Relaxed structures: YPd3AuB

One point defect at a time was put into YPd3AuB: B vacancy; Pd-on-Y antisite (18-fold site); B interstitial. The perfect cell has 36 atoms. Its lattice was held, and the atoms relaxed.

YPd3AuB (P-31m), relaxed in r2SCAN:
{"group": "P-31m", "cell": {"a": 5.448, "c": 7.614}, "sites": [["Au", "2c", "1/3", "2/3", 0], ["B", "2d", "1/3", "2/3", 0.5], ["Pd", "6k", 0, 0.4997, 0.3074], ["Y", "1a", 0, 0, 0], ["Y", "1b", 0, 0, 0.5]]}

YPd3AuB (P-31m), relaxed in PBEsol:
{"group": "P-31m", "cell": {"a": 5.408, "c": 7.55}, "sites": [["Au", "2c", "1/3", "2/3", 0], ["B", "2d", "1/3", "2/3", 0.5], ["Pd", "6k", 0, 0.4997, 0.3065], ["Y", "1a", 0, 0, 0], ["Y", "1b", 0, 0, 0.5]]}

A neutral B vacancy in YPd3AuB (P-31m), 36-atom cell, relaxed in r2SCAN:
{"group": "R32", "cell": {"a": 9.437, "c": 22.842}, "sites": [["Au", "3b", 0, 0, 0.5], ["Au", "6c", 0, 0, 0.1681], ["Au", "9e", 0, 0.3353, 0.5], ["B", "6c", 0, 0, 0.3343], ["B", "9d", 0, 0.3201, 0], ["Pd", "18f", 0.0011, 0.1634, 0.9351], ["Pd", "18f", 0.0012, 0.1683, 0.7295], ["Pd", "18f", 0.0028, 0.1692, 0.6022], ["Y", "9d", 0, 0.6719, 0], ["Y", "9e", 0, 0.669, 0.5]]}

A neutral B vacancy in YPd3AuB (P-31m), 36-atom cell, relaxed in PBEsol:
{"group": "R32", "cell": {"a": 9.368, "c": 22.651}, "sites": [["Au", "3a", 0, 0, 0], ["Au", "6c", 0, 0, 0.3322], ["Au", "9d", 0, 0.3358, 0], ["B", "6c", 0, 0, 0.1658], ["B", "9e", 0, 0.3217, 0.5], ["Pd", "18f", 0.0007, 0.1632, 0.4352], ["Pd", "18f", 0.0013, 0.1682, 0.23], ["Pd", "18f", 0.0021, 0.1688, 0.1019], ["Y", "9d", 0, 0.6689, 0], ["Y", "9e", 0, 0.6713, 0.5]]}

A neutral Pd-on-Y antisite (18-fold site) in YPd3AuB (P-31m), 36-atom cell, relaxed in r2SCAN:
{"group": "R-3m", "cell": {"a": 9.437, "c": 22.842}, "sites": [["Au", "18f", 0, 0.3366, 0], ["B", "18g", 0, 0.3349, 0.5], ["Pd", "3b", 0, 0, 0.5], ["Pd", "18h", 0.0002, 0.5001, 0.7701], ["Pd", "18h", 0.0026, 0.5013, 0.1041], ["Pd", "18h", 0.0036, 0.5018, 0.5645], ["Y", "3a", 0, 0, 0], ["Y", "6c", 0, 0, 0.1708], ["Y", "6c", 0, 0, 0.3621]]}

A neutral Pd-on-Y antisite (18-fold site) in YPd3AuB (P-31m), 36-atom cell, relaxed in PBEsol:
{"group": "R-3m", "cell": {"a": 9.368, "c": 22.651}, "sites": [["Au", "18f", 0, 0.3361, 0], ["B", "18g", 0, 0.3346, 0.5], ["Pd", "3b", 0, 0, 0.5], ["Pd", "18h", 0, 0.5, 0.7698], ["Pd", "18h", 0.0031, 0.5015, 0.5648], ["Pd", "18h", 0.0031, 0.5016, 0.1037], ["Y", "3a", 0, 0, 0], ["Y", "6c", 0, 0, 0.1707], ["Y", "6c", 0, 0, 0.3606]]}

A neutral B interstitial in YPd3AuB (P-31m), 36-atom cell, relaxed in r2SCAN:
37
Lattice="5.4485 0 7.614 -2.7242 4.7185 7.614 -2.7242 -4.7185 7.614" pbc="T T T"
Y -0.026 -0.035 3.685
Pd -1.352 -2.322 5.252
Pd 2.69 -0.01 5.326
Pd -1.368 2.336 5.322
Y 0.019 0.051 7.519
Au -0.078 -3.118 7.638
Au -2.704 -1.566 7.619
Au 2.709 1.519 7.655
Au -0.064 3.115 7.657
B -1.985 -3.297 8.71
Pd 1.383 -2.4 10.028
Pd -2.779 0.007 10.032
Pd 2.664 -0.003 9.961
Pd -1.348 2.316 9.964
Pd 1.398 2.431 9.957
Pd -1.282 -2.212 10.216
B 2.729 -1.573 11.431
B -2.741 1.586 11.437
B 2.734 1.598 11.422
B 0.001 3.168 11.43
Y 0.052 0.107 11.472
B 0.048 -3.164 11.553
B -2.771 -1.53 11.553
Pd 1.382 -2.365 12.945
Pd 2.716 0.003 12.863
Pd -1.373 2.358 12.876
Pd 1.354 2.362 12.911
Pd -1.342 -2.308 12.987
Pd -2.755 0.024 12.952
Y 2.459 4.284 15.024
Y -0.105 -0.116 15.23
Au 2.674 1.363 15.254
Au -0.18 3.008 15.256
Pd 1.353 2.358 17.537
Pd 1.445 -2.425 17.58
Pd -2.816 0.038 17.593
Y -0.017 -0.018 19.016
